Relaxed point defects in ZrO2 (Pca21)

Each is one defect in a periodic cell, named by the atoms that it adds and removes. Nearby atoms may have rearranged, and its site needn't be the most stable one. Unless it was free, the lattice is the bulk crystal's, which may come from another functional.

P in place of one Zr atom (O64PZr31, charge +1), loosely relaxed in r2SCAN:
96
Lattice="10.5737 0 0 5.2868 -10.1458 0 5.2868 0 -10.1966" pbc="T T T"
Zr 13.383 -6.233 -10.159
Zr 10.754 -3.935 -10.187
Zr 16.003 -8.932 -10.146
P 10.852 -8.714 -10.132
Zr 18.645 -6.317 -10.133
Zr 8.16 -1.309 -10.069
O 20.325 -9.76 -9.298
O 14.775 -10.028 -8.889
O 17.324 -5.255 -8.904
O 12.049 -5.246 -8.863
O 9.425 -4.926 -8.885
O 14.667 -4.872 -8.896
O 6.905 -0.246 -8.85
O 12.15 -0.102 -8.867
O 11.264 -8.01 -8.649
O 11.408 -2.807 -8.472
O 16.605 -7.885 -8.396
O 13.97 -7.292 -8.407
O 6.092 -2.844 -8.418
O 8.787 -2.286 -8.354
O 14.026 -2.097 -8.387
O 8.667 -7.232 -8.33
Zr 5.225 -1.104 -7.776
Zr 13.13 -8.991 -7.656
Zr 18.354 -8.871 -7.59
Zr 10.457 -6.268 -7.604
Zr 15.699 -6.236 -7.61
Zr 7.795 -3.916 -7.608
Zr 13.1 -3.818 -7.624
Zr 10.519 -1.199 -7.594
O 9.19 -9.947 -6.493
O 14.451 -9.964 -6.372
O 6.525 -0.169 -6.373
O 6.492 -5.241 -6.345
O 11.784 -5.198 -6.346
O 9.163 -4.912 -6.348
O 14.419 -4.882 -6.345
O 11.815 -0.154 -6.288
O 12.429 -7.874 -5.985
O 12.491 -2.817 -5.867
O 4.588 -2.162 -5.878
O 7.196 -7.924 -5.826
O 9.834 -7.295 -5.85
O 15.119 -7.287 -5.837
O 7.233 -2.881 -5.831
O 9.881 -2.191 -5.842
Zr 10.73 -8.984 -5.118
Zr 16.005 -8.954 -5.056
Zr 8.086 -6.253 -5.07
Zr 13.36 -6.256 -5.098
Zr 5.431 -3.826 -5.091
Zr 8.103 -1.187 -5.093
Zr 13.412 -1.156 -5.105
Zr 10.736 -3.854 -5.042
O 14.643 -9.958 -3.843
O 9.338 -9.948 -3.842
O 6.702 -5.253 -3.797
O 12.017 -5.254 -3.801
O 9.364 -4.928 -3.806
O 14.654 -4.895 -3.804
O 6.697 -0.196 -3.818
O 12.003 -0.207 -3.663
O 11.27 -7.925 -3.354
O 8.695 -2.26 -3.355
O 3.371 -2.25 -3.363
O 5.996 -7.913 -3.303
O 13.938 -7.289 -3.292
O 6.015 -2.861 -3.286
O 8.594 -7.282 -3.245
O 11.291 -2.884 -3.247
Zr 13 -8.963 -2.555
Zr 5.128 -6.254 -2.582
Zr 7.777 -3.887 -2.559
Zr 5.067 -1.196 -2.551
Zr 7.681 -8.929 -2.451
Zr 10.401 -6.273 -2.54
Zr 13.051 -3.896 -2.54
Zr 10.342 -1.148 -2.464
O 8.771 -0.131 -1.485
O 8.913 -10.094 -1.253
O 9.133 -4.905 -1.252
O 6.486 -5.324 -1.238
O 11.765 -5.266 -1.245
O 3.846 -5.067 -1.236
O 6.276 -0.155 -1.22
O 6.003 -9.875 -1.079
O 12.472 -7.932 -0.756
O 9.759 -7.35 -0.789
O 7.213 -2.904 -0.771
O 1.899 -2.821 -0.79
O 4.549 -2.325 -0.789
O 9.855 -2.234 -0.718
O 4.629 -7.631 -0.632
O 7.077 -7.978 -0.544
Zr 10.741 -3.888 -0.005
Zr 8.039 -1.229 -0.009

P in place of one Zr atom (O64PZr31, charge -1), loosely relaxed in r2SCAN:
96
Lattice="10.5737 0 0 5.2868 -10.1458 0 5.2868 0 -10.1966" pbc="T T T"
P 10.932 -8.41 -10.158
Zr 13.42 -6.202 -10.168
Zr 16.04 -3.886 -10.179
Zr 13.401 -1.152 -10.19
Zr 18.653 -6.264 -10.149
O 14.635 -9.966 -8.93
O 17.295 -5.284 -8.891
O 12.014 -5.248 -8.898
O 9.366 -4.871 -8.899
O 14.66 -4.928 -8.903
O 11.937 -0.214 -8.943
O 19.784 -10.016 -8.844
O 6.774 -0.272 -8.833
O 11.289 -7.876 -8.602
O 16.577 -7.963 -8.372
O 13.931 -7.295 -8.38
O 11.296 -2.891 -8.382
O 13.954 -2.269 -8.393
O 8.637 -7.239 -8.32
O 5.993 -2.903 -8.349
O 8.668 -2.22 -8.348
Zr 13.059 -9.019 -7.673
Zr 18.355 -9.003 -7.683
Zr 10.409 -1.197 -7.677
Zr 5.116 -1.129 -7.715
Zr 15.701 -6.29 -7.621
Zr 10.384 -6.21 -7.623
Zr 7.757 -3.875 -7.64
Zr 13.06 -3.885 -7.624
O 14.436 -9.964 -6.395
O 9.135 -4.889 -6.35
O 14.412 -4.911 -6.35
O 6.491 -0.168 -6.352
O 11.808 -0.2 -6.406
O 9.163 -9.942 -6.332
O 6.484 -5.267 -6.346
O 11.761 -5.251 -6.335
O 12.47 -7.929 -5.895
O 7.218 -7.96 -5.811
O 9.868 -7.27 -5.833
O 15.138 -7.277 -5.799
O 7.223 -2.888 -5.811
O 12.505 -2.885 -5.812
O 4.577 -2.196 -5.848
O 9.881 -2.188 -5.828
Zr 10.728 -8.971 -5.088
Zr 16.038 -8.984 -5.122
Zr 8.09 -6.286 -5.085
Zr 13.366 -6.273 -5.079
Zr 5.438 -3.873 -5.106
Zr 10.729 -3.865 -5.052
Zr 8.105 -1.193 -5.1
Zr 13.396 -1.194 -5.111
O 14.649 -9.953 -3.861
O 11.996 -0.168 -3.89
O 9.35 -9.979 -3.798
O 6.717 -5.268 -3.806
O 12.016 -5.262 -3.794
O 9.365 -4.92 -3.806
O 14.658 -4.893 -3.814
O 6.715 -0.202 -3.819
O 11.293 -7.951 -3.288
O 8.634 -7.295 -3.253
O 5.997 -2.889 -3.275
O 3.357 -2.216 -3.289
O 8.665 -2.236 -3.334
O 5.994 -7.968 -3.246
O 13.947 -7.265 -3.229
O 11.287 -2.891 -3.234
Zr 7.742 -9.046 -2.554
Zr 5.162 -6.24 -2.573
Zr 13.071 -8.998 -2.546
Zr 10.407 -6.275 -2.542
Zr 7.781 -3.872 -2.548
Zr 13.057 -3.893 -2.516
Zr 5.126 -1.194 -2.537
Zr 10.417 -1.142 -2.488
O 14.3 -10.129 -1.395
O 1.432 -0.415 -1.414
O 9.178 -9.915 -1.253
O 6.533 -5.263 -1.264
O 3.872 -4.946 -1.265
O 9.157 -4.872 -1.257
O 6.456 -0.168 -1.273
O 11.782 -5.299 -1.248
O 7.129 -7.955 -0.655
O 12.557 -7.966 -0.701
O 9.834 -7.267 -0.721
O 7.215 -2.874 -0.743
O 4.565 -2.208 -0.74
O 9.893 -2.216 -0.708
O 1.984 -2.98 -0.648
O 4.743 -7.168 -0.548
Zr 10.729 -8.973 -0.006
Zr 5.462 -3.882 -0.005
Zr 2.77 -1.167 -0.011

P in place of one Zr atom (O64PZr31, atomic moments summing to 0.7 μB), loosely relaxed in r2SCAN:
96
Lattice="10.5737 0 0 5.2868 -10.1458 0 5.2868 0 -10.1966" pbc="T T T"
Zr 13.443 -6.171 -10.161
P 10.99 -8.347 -10.052
Zr 18.614 -6.266 -10.136
O 11.96 -0.199 -8.953
O 14.652 -9.966 -8.938
O 19.842 -9.938 -8.923
O 11.991 -5.27 -8.893
O 17.274 -5.266 -8.9
O 9.343 -4.851 -8.909
O 14.64 -4.903 -8.914
O 6.752 -0.18 -8.901
O 11.225 -7.906 -8.569
O 16.573 -7.948 -8.393
O 13.904 -7.281 -8.377
O 5.992 -2.868 -8.377
O 11.283 -2.895 -8.399
O 13.935 -2.203 -8.379
O 8.621 -7.207 -8.307
O 8.64 -2.181 -8.343
Zr 13.1 -9.028 -7.662
Zr 18.36 -8.987 -7.699
Zr 10.422 -1.201 -7.682
Zr 5.121 -1.101 -7.745
Zr 15.696 -6.28 -7.623
Zr 10.355 -6.144 -7.59
Zr 7.744 -3.851 -7.645
Zr 13.049 -3.866 -7.636
O 14.456 -9.961 -6.399
O 9.174 -9.934 -6.377
O 6.478 -5.259 -6.358
O 9.126 -4.877 -6.356
O 14.403 -4.903 -6.362
O 6.512 -0.174 -6.386
O 11.817 -0.193 -6.419
O 11.76 -5.229 -6.331
O 12.472 -7.927 -5.909
O 4.584 -2.185 -5.863
O 7.219 -7.96 -5.818
O 9.863 -7.26 -5.829
O 15.14 -7.272 -5.807
O 7.223 -2.892 -5.81
O 12.504 -2.878 -5.826
O 9.886 -2.186 -5.836
Zr 10.742 -8.97 -5.11
Zr 16.04 -8.986 -5.128
Zr 8.081 -6.285 -5.085
Zr 13.358 -6.27 -5.089
Zr 5.433 -3.864 -5.118
Zr 8.111 -1.197 -5.112
Zr 13.407 -1.192 -5.14
Zr 10.729 -3.852 -5.037
O 14.647 -9.958 -3.87
O 11.999 -0.185 -3.901
O 9.345 -9.974 -3.827
O 6.702 -5.277 -3.813
O 12.019 -5.263 -3.795
O 9.362 -4.927 -3.811
O 14.655 -4.894 -3.824
O 6.711 -0.209 -3.839
O 11.287 -7.956 -3.302
O 5.996 -2.899 -3.272
O 3.359 -2.221 -3.307
O 8.667 -2.244 -3.339
O 6.003 -7.985 -3.24
O 8.613 -7.295 -3.236
O 13.954 -7.272 -3.244
O 11.297 -2.9 -3.225
Zr 7.749 -9.072 -2.583
Zr 13.07 -8.999 -2.57
Zr 10.405 -6.283 -2.556
Zr 5.158 -6.247 -2.611
Zr 7.778 -3.88 -2.564
Zr 5.12 -1.198 -2.557
Zr 13.068 -3.902 -2.522
Zr 10.422 -1.136 -2.507
O 14.321 -10.103 -1.397
O 1.394 -0.376 -1.4
O 9.171 -9.932 -1.269
O 6.531 -5.329 -1.256
O 11.777 -5.301 -1.251
O 3.883 -5.027 -1.262
O 9.165 -4.865 -1.266
O 6.466 -0.18 -1.288
O 4.558 -2.23 -0.76
O 12.539 -7.962 -0.719
O 9.798 -7.277 -0.727
O 1.991 -2.977 -0.664
O 7.218 -2.9 -0.747
O 9.887 -2.203 -0.716
O 7.087 -8.03 -0.558
O 4.712 -7.362 -0.533
Zr 10.731 -8.978 -0.023
Zr 5.463 -3.896 -0.016
Zr 10.754 -3.876 -0.001
Zr 2.769 -1.162 -0.019
Zr 8.112 -1.151 -0.015

P in place of one Zr atom (O64PZr31, charge +1), loosely relaxed in HSE06:
96
Lattice="10.5737 0 0 5.2868 -10.1458 0 5.2868 0 -10.1966" pbc="T T T"
Zr 10.76 -3.93 -10.17
Zr 16.029 -3.881 -10.187
Zr 16.014 -8.922 -10.134
P 10.859 -8.713 -10.141
Zr 18.643 -6.316 -10.118
Zr 13.379 -6.24 -10.146
Zr 8.17 -1.32 -10.057
O 20.357 -9.766 -9.306
O 14.795 -10.045 -8.89
O 12.058 -5.239 -8.856
O 17.335 -5.243 -8.9
O 9.437 -4.94 -8.883
O 14.676 -4.884 -8.89
O 12.17 -0.086 -8.868
O 6.932 -0.263 -8.826
O 11.269 -8.014 -8.676
O 11.421 -2.799 -8.473
O 16.615 -7.867 -8.401
O 13.979 -7.308 -8.418
O 6.101 -2.834 -8.425
O 8.806 -2.311 -8.365
O 14.041 -2.107 -8.401
O 8.672 -7.243 -8.336
Zr 5.228 -1.1 -7.772
Zr 13.129 -8.995 -7.647
Zr 18.347 -8.86 -7.571
Zr 10.449 -6.273 -7.596
Zr 15.694 -6.237 -7.597
Zr 7.79 -3.914 -7.597
Zr 13.099 -3.817 -7.615
Zr 10.518 -1.209 -7.58
O 9.178 -9.956 -6.494
O 14.441 -9.979 -6.371
O 6.516 -0.156 -6.365
O 6.479 -5.229 -6.34
O 11.77 -5.188 -6.343
O 9.148 -4.929 -6.347
O 14.404 -4.894 -6.341
O 11.804 -0.146 -6.279
O 12.419 -7.858 -6.002
O 9.819 -7.307 -5.861
O 12.482 -2.804 -5.88
O 4.581 -2.175 -5.889
O 9.868 -2.21 -5.853
O 7.176 -7.908 -5.828
O 15.103 -7.298 -5.847
O 7.223 -2.869 -5.843
Zr 10.733 -8.977 -5.113
Zr 8.084 -6.256 -5.056
Zr 13.356 -6.258 -5.088
Zr 5.431 -3.821 -5.081
Zr 8.103 -1.191 -5.082
Zr 13.418 -1.161 -5.099
Zr 16 -8.949 -5.045
Zr 10.739 -3.854 -5.033
O 9.357 -9.968 -3.852
O 14.651 -9.97 -3.847
O 6.712 -5.242 -3.789
O 12.026 -5.24 -3.798
O 9.374 -4.938 -3.804
O 14.663 -4.903 -3.802
O 6.709 -0.18 -3.819
O 12.009 -0.195 -3.658
O 11.28 -7.906 -3.37
O 3.381 -2.26 -3.373
O 8.701 -2.27 -3.362
O 6.003 -7.898 -3.31
O 8.604 -7.295 -3.256
O 13.946 -7.299 -3.303
O 11.303 -2.871 -3.266
O 6.026 -2.845 -3.3
Zr 12.995 -8.956 -2.552
Zr 5.122 -6.249 -2.574
Zr 10.395 -6.275 -2.528
Zr 7.774 -3.882 -2.548
Zr 13.044 -3.888 -2.532
Zr 5.063 -1.199 -2.545
Zr 10.337 -1.15 -2.465
Zr 7.677 -8.925 -2.445
O 8.759 -0.145 -1.501
O 8.893 -10.114 -1.263
O 6.474 -5.306 -1.233
O 11.747 -5.245 -1.242
O 3.831 -5.08 -1.235
O 9.118 -4.918 -1.245
O 6.264 -0.135 -1.227
O 6.003 -9.869 -1.072
O 12.465 -7.912 -0.771
O 9.752 -7.359 -0.794
O 7.202 -2.888 -0.78
O 1.89 -2.807 -0.797
O 4.547 -2.34 -0.801
O 9.845 -2.248 -0.74
O 7.068 -7.964 -0.568
O 4.629 -7.643 -0.635
Zr 8.049 -1.229 -0.003

P in place of one Zr atom (O64PZr31, atomic moments summing to 0.7 μB), loosely relaxed in HSE06:
96
Lattice="10.5737 0 0 5.2868 -10.1458 0 5.2868 0 -10.1966" pbc="T T T"
Zr 16.043 -3.873 -10.191
P 11.002 -8.325 -10.068
Zr 18.611 -6.266 -10.127
Zr 13.451 -6.168 -10.148
O 11.961 -0.192 -8.951
O 14.657 -9.975 -8.935
O 19.827 -9.974 -8.899
O 12.001 -5.253 -8.886
O 17.285 -5.254 -8.896
O 9.349 -4.861 -8.908
O 14.652 -4.918 -8.91
O 6.77 -0.185 -8.877
O 11.235 -7.877 -8.583
O 16.583 -7.936 -8.405
O 13.918 -7.295 -8.388
O 6.003 -2.858 -8.39
O 11.294 -2.882 -8.409
O 8.654 -2.196 -8.361
O 13.947 -2.233 -8.392
O 8.626 -7.219 -8.323
Zr 18.358 -8.991 -7.693
Zr 10.417 -1.202 -7.675
Zr 5.114 -1.107 -7.73
Zr 13.106 -9.029 -7.646
Zr 15.694 -6.287 -7.612
Zr 10.343 -6.147 -7.579
Zr 13.047 -3.865 -7.619
Zr 7.74 -3.845 -7.641
O 14.445 -9.975 -6.392
O 9.164 -9.946 -6.364
O 6.464 -5.247 -6.355
O 9.109 -4.892 -6.357
O 14.391 -4.918 -6.358
O 6.5 -0.159 -6.378
O 11.804 -0.182 -6.415
O 11.743 -5.219 -6.326
O 12.463 -7.915 -5.919
O 4.571 -2.2 -5.871
O 7.207 -7.948 -5.832
O 9.852 -7.271 -5.84
O 15.13 -7.288 -5.819
O 7.211 -2.878 -5.825
O 12.491 -2.863 -5.835
O 9.873 -2.202 -5.848
Zr 10.744 -8.965 -5.101
Zr 16.046 -8.983 -5.118
Zr 8.083 -6.294 -5.075
Zr 13.362 -6.274 -5.079
Zr 5.435 -3.861 -5.11
Zr 8.114 -1.202 -5.097
Zr 13.41 -1.196 -5.13
Zr 10.732 -3.85 -5.028
O 14.662 -9.973 -3.864
O 12.012 -0.173 -3.901
O 9.358 -9.988 -3.819
O 6.713 -5.268 -3.807
O 12.031 -5.252 -3.793
O 9.371 -4.938 -3.81
O 14.667 -4.902 -3.823
O 6.722 -0.196 -3.836
O 6.02 -7.97 -3.253
O 11.3 -7.939 -3.318
O 8.631 -7.307 -3.256
O 13.969 -7.286 -3.257
O 6.008 -2.886 -3.288
O 8.675 -2.26 -3.349
O 3.37 -2.232 -3.316
O 11.307 -2.888 -3.24
Zr 7.757 -9.074 -2.587
Zr 13.065 -8.999 -2.559
Zr 5.161 -6.243 -2.61
Zr 7.775 -3.876 -2.551
Zr 10.403 -6.284 -2.544
Zr 13.064 -3.898 -2.513
Zr 5.121 -1.205 -2.544
Zr 10.417 -1.146 -2.491
O 14.296 -10.13 -1.406
O 1.394 -0.366 -1.406
O 9.165 -9.941 -1.266
O 6.522 -5.311 -1.252
O 3.871 -5.033 -1.265
O 9.156 -4.87 -1.261
O 6.452 -0.168 -1.285
O 11.767 -5.287 -1.249
O 7.206 -2.889 -0.757
O 4.548 -2.242 -0.771
O 12.528 -7.947 -0.734
O 9.793 -7.282 -0.737
O 1.974 -2.962 -0.68
O 9.875 -2.218 -0.726
O 7.097 -8.004 -0.582
O 4.709 -7.351 -0.552
Zr 10.731 -8.974 -0.013
Zr 5.464 -3.89 -0.007
Zr 2.767 -1.161 -0.015
Zr 8.112 -1.156 0

P in place of one Zr atom (O64PZr31, charge -1), loosely relaxed in HSE06:
96
Lattice="10.5737 0 0 5.2868 -10.1458 0 5.2868 0 -10.1966" pbc="T T T"
Zr 16.013 -8.97 -10.194
P 10.941 -8.392 -10.163
Zr 13.426 -6.199 -10.153
Zr 10.75 -3.878 -10.192
Zr 16.046 -3.887 -10.17
Zr 13.398 -1.162 -10.174
Zr 18.659 -6.265 -10.141
O 14.641 -9.974 -8.926
O 17.31 -5.274 -8.891
O 12.025 -5.232 -8.895
O 9.374 -4.879 -8.895
O 14.674 -4.943 -8.9
O 11.938 -0.204 -8.941
O 19.771 -10.044 -8.821
O 6.789 -0.275 -8.813
O 11.294 -7.848 -8.63
O 16.586 -7.95 -8.385
O 13.94 -7.306 -8.39
O 6.003 -2.892 -8.364
O 11.304 -2.877 -8.393
O 13.967 -2.29 -8.404
O 8.677 -2.233 -8.362
O 8.645 -7.249 -8.331
Zr 13.059 -9.02 -7.663
Zr 18.352 -9.004 -7.676
Zr 10.403 -1.2 -7.67
Zr 5.115 -1.135 -7.7
Zr 15.702 -6.296 -7.612
Zr 10.376 -6.207 -7.611
Zr 7.753 -3.869 -7.633
Zr 13.056 -3.882 -7.613
O 14.426 -9.976 -6.389
O 11.796 -0.189 -6.403
O 9.152 -9.953 -6.322
O 6.472 -5.254 -6.344
O 11.748 -5.237 -6.332
O 9.119 -4.903 -6.349
O 14.399 -4.925 -6.349
O 6.48 -0.155 -6.347
O 12.46 -7.915 -5.909
O 4.566 -2.212 -5.855
O 7.207 -7.946 -5.825
O 9.856 -7.281 -5.846
O 15.128 -7.29 -5.811
O 7.213 -2.875 -5.823
O 12.494 -2.872 -5.823
O 9.87 -2.203 -5.841
Zr 10.73 -8.967 -5.082
Zr 16.043 -8.98 -5.111
Zr 8.09 -6.291 -5.075
Zr 13.368 -6.279 -5.071
Zr 5.441 -3.871 -5.097
Zr 8.111 -1.197 -5.088
Zr 13.401 -1.199 -5.101
Zr 10.731 -3.863 -5.043
O 14.664 -9.966 -3.854
O 12.012 -0.153 -3.891
O 9.363 -9.991 -3.792
O 6.726 -5.259 -3.801
O 12.027 -5.251 -3.795
O 9.375 -4.93 -3.803
O 14.67 -4.904 -3.814
O 6.726 -0.191 -3.818
O 6.008 -7.955 -3.255
O 11.305 -7.935 -3.304
O 8.646 -7.307 -3.268
O 6.007 -2.876 -3.287
O 8.672 -2.252 -3.344
O 3.368 -2.228 -3.298
O 13.959 -7.278 -3.239
O 11.299 -2.881 -3.249
Zr 5.162 -6.236 -2.567
Zr 7.746 -9.047 -2.548
Zr 13.066 -8.997 -2.541
Zr 10.406 -6.277 -2.535
Zr 7.776 -3.87 -2.538
Zr 13.054 -3.892 -2.51
Zr 5.125 -1.197 -2.525
Zr 10.418 -1.151 -2.478
O 1.438 -0.416 -1.423
O 8.991 -0.01 -1.403
O 6.525 -5.248 -1.26
O 3.861 -4.951 -1.266
O 9.148 -4.881 -1.253
O 6.444 -0.152 -1.273
O 9.171 -9.923 -1.247
O 11.774 -5.289 -1.248
O 7.201 -2.863 -0.755
O 4.556 -2.218 -0.751
O 12.553 -7.954 -0.715
O 7.116 -7.934 -0.664
O 9.824 -7.274 -0.734
O 1.972 -2.97 -0.664
O 9.884 -2.23 -0.719
O 4.752 -7.162 -0.553
Zr 2.767 -1.167 -0.004

Nb in place of one Zr atom (NbO64Zr31, charge -1, atomic moments summing to 1.8 μB), loosely relaxed in r2SCAN:
96
Lattice="10.5737 0 0 5.2868 -10.1458 0 5.2868 0 -10.1966" pbc="T T T"
Nb 10.772 -8.991 -10.179
Zr 16.029 -3.894 -10.194
O 14.625 -9.96 -8.924
O 19.869 -9.951 -8.89
O 12.001 -5.257 -8.917
O 17.283 -5.267 -8.914
O 9.361 -4.882 -8.911
O 14.64 -4.887 -8.915
O 6.701 -0.246 -8.871
O 11.971 -0.203 -8.922
O 16.566 -7.961 -8.377
O 11.309 -7.939 -8.376
O 13.933 -7.271 -8.387
O 5.984 -2.898 -8.355
O 11.281 -2.887 -8.361
O 8.641 -2.2 -8.364
O 13.926 -2.198 -8.373
O 8.63 -7.247 -8.349
Zr 13.037 -8.961 -7.658
Zr 18.343 -8.973 -7.667
Zr 10.411 -6.266 -7.653
Zr 15.699 -6.259 -7.659
Zr 7.761 -3.895 -7.65
Zr 5.116 -1.167 -7.663
Zr 10.403 -1.184 -7.654
Zr 13.054 -3.889 -7.648
O 9.143 -9.96 -6.356
O 14.428 -9.962 -6.375
O 6.496 -5.263 -6.363
O 11.787 -5.258 -6.365
O 9.142 -4.883 -6.36
O 14.432 -4.885 -6.366
O 11.791 -0.193 -6.374
O 6.496 -0.187 -6.348
O 7.225 -7.954 -5.836
O 12.505 -7.95 -5.828
O 9.871 -7.262 -5.821
O 15.143 -7.268 -5.844
O 7.225 -2.885 -5.816
O 12.512 -2.884 -5.817
O 4.578 -2.193 -5.817
O 9.869 -2.187 -5.819
Zr 10.734 -8.961 -5.091
Zr 16.026 -8.958 -5.118
Zr 8.089 -6.261 -5.097
Zr 13.384 -6.256 -5.1
Zr 5.449 -3.889 -5.092
Zr 10.735 -3.885 -5.096
Zr 8.093 -1.183 -5.1
Zr 13.383 -1.186 -5.095
O 9.361 -9.966 -3.817
O 14.652 -9.954 -3.828
O 12.006 -5.256 -3.819
O 6.731 -5.244 -3.814
O 9.367 -4.886 -3.815
O 14.652 -4.892 -3.809
O 6.724 -0.182 -3.811
O 11.994 -0.178 -3.824
O 11.29 -7.954 -3.272
O 6.01 -7.925 -3.336
O 8.658 -7.272 -3.292
O 13.925 -7.27 -3.292
O 6 -2.873 -3.273
O 11.286 -2.878 -3.268
O 3.355 -2.191 -3.267
O 8.648 -2.189 -3.279
Zr 7.748 -8.952 -2.54
Zr 13.075 -8.964 -2.541
Zr 5.125 -6.279 -2.518
Zr 10.416 -6.258 -2.55
Zr 7.774 -3.878 -2.546
Zr 13.055 -3.888 -2.543
Zr 5.129 -1.177 -2.548
Zr 10.422 -1.166 -2.536
O 14.427 -9.987 -1.292
O 9.168 -9.946 -1.273
O 11.794 -5.266 -1.272
O 6.503 -5.236 -1.269
O 3.863 -4.868 -1.263
O 9.146 -4.888 -1.27
O 1.287 -0.255 -1.275
O 6.508 -0.189 -1.271
O 7.234 -7.915 -0.794
O 12.498 -7.964 -0.72
O 9.87 -7.258 -0.728
O 4.543 -7.24 -0.747
O 1.945 -2.907 -0.703
O 7.22 -2.872 -0.72
O 4.577 -2.182 -0.72
O 9.866 -2.204 -0.724
Zr 10.731 -8.963 -0.01
Zr 8.081 -6.261 -0.009
Zr 13.405 -6.277 -0.003
Zr 5.447 -3.88 -0.001
Zr 2.8 -1.175 -0.008
Zr 8.106 -1.168 -0.001

Nb in place of one Zr atom (NbO64Zr31, atomic moments summing to 0.9 μB), loosely relaxed in r2SCAN:
96
Lattice="10.5737 0 0 5.2868 -10.1458 0 5.2868 0 -10.1966" pbc="T T T"
Nb 10.763 -8.959 -10.187
O 14.642 -9.96 -8.917
O 19.925 -9.925 -8.9
O 11.998 -5.265 -8.916
O 17.286 -5.258 -8.922
O 9.363 -4.887 -8.916
O 14.64 -4.886 -8.919
O 6.705 -0.214 -8.905
O 12.001 -0.185 -8.916
O 11.258 -7.988 -8.41
O 16.565 -7.952 -8.378
O 13.912 -7.268 -8.38
O 8.629 -7.245 -8.358
O 5.992 -2.887 -8.37
O 11.283 -2.883 -8.37
O 8.64 -2.193 -8.375
O 13.929 -2.181 -8.376
Zr 13.057 -8.972 -7.655
Zr 15.695 -6.257 -7.653
Zr 7.765 -3.889 -7.651
Zr 13.055 -3.884 -7.651
Zr 5.123 -1.175 -7.656
Zr 18.343 -8.957 -7.648
Zr 10.409 -6.258 -7.649
Zr 10.416 -1.184 -7.649
O 9.143 -9.96 -6.362
O 14.428 -9.96 -6.369
O 6.499 -5.26 -6.37
O 11.784 -5.254 -6.372
O 9.147 -4.887 -6.371
O 14.43 -4.885 -6.369
O 6.502 -0.186 -6.365
O 11.787 -0.184 -6.366
O 12.494 -7.942 -5.856
O 7.221 -7.951 -5.82
O 9.864 -7.265 -5.828
O 15.146 -7.268 -5.836
O 7.226 -2.885 -5.82
O 12.51 -2.878 -5.828
O 4.581 -2.19 -5.824
O 9.865 -2.189 -5.825
Zr 10.737 -8.961 -5.1
Zr 16.023 -8.957 -5.102
Zr 8.091 -6.255 -5.102
Zr 13.377 -6.257 -5.11
Zr 5.447 -3.886 -5.1
Zr 10.738 -3.886 -5.102
Zr 8.092 -1.186 -5.098
Zr 13.383 -1.186 -5.099
O 9.363 -9.957 -3.816
O 14.652 -9.961 -3.818
O 6.719 -5.254 -3.819
O 12.005 -5.256 -3.821
O 9.362 -4.882 -3.82
O 14.647 -4.888 -3.817
O 6.722 -0.178 -3.818
O 12.008 -0.187 -3.81
O 6.003 -7.946 -3.291
O 11.291 -7.948 -3.281
O 8.642 -7.258 -3.274
O 13.93 -7.27 -3.3
O 6.003 -2.877 -3.275
O 11.289 -2.877 -3.277
O 3.361 -2.193 -3.275
O 8.646 -2.186 -3.269
Zr 7.771 -8.956 -2.553
Zr 10.415 -6.254 -2.553
Zr 13.059 -3.889 -2.553
Zr 5.131 -1.181 -2.551
Zr 13.067 -8.956 -2.546
Zr 5.127 -6.264 -2.547
Zr 7.772 -3.883 -2.549
Zr 10.419 -1.18 -2.544
O 9.149 -9.962 -1.27
O 14.45 -9.942 -1.262
O 6.505 -5.252 -1.271
O 11.79 -5.256 -1.271
O 3.86 -4.896 -1.265
O 9.149 -4.882 -1.27
O 1.213 -0.154 -1.263
O 6.512 -0.186 -1.27
O 4.554 -7.295 -0.759
O 7.204 -7.947 -0.736
O 12.493 -7.949 -0.729
O 9.852 -7.269 -0.732
O 1.931 -2.873 -0.733
O 7.226 -2.875 -0.718
O 4.577 -2.191 -0.726
O 9.869 -2.186 -0.726
Zr 10.736 -8.961 -0.005
Zr 8.09 -6.253 -0.008
Zr 13.385 -6.269 -0.001
Zr 5.451 -3.884 -0.002
Zr 10.736 -3.888 -0.002
Zr 2.807 -1.185 -0.001
Zr 8.107 -1.17 -0.004
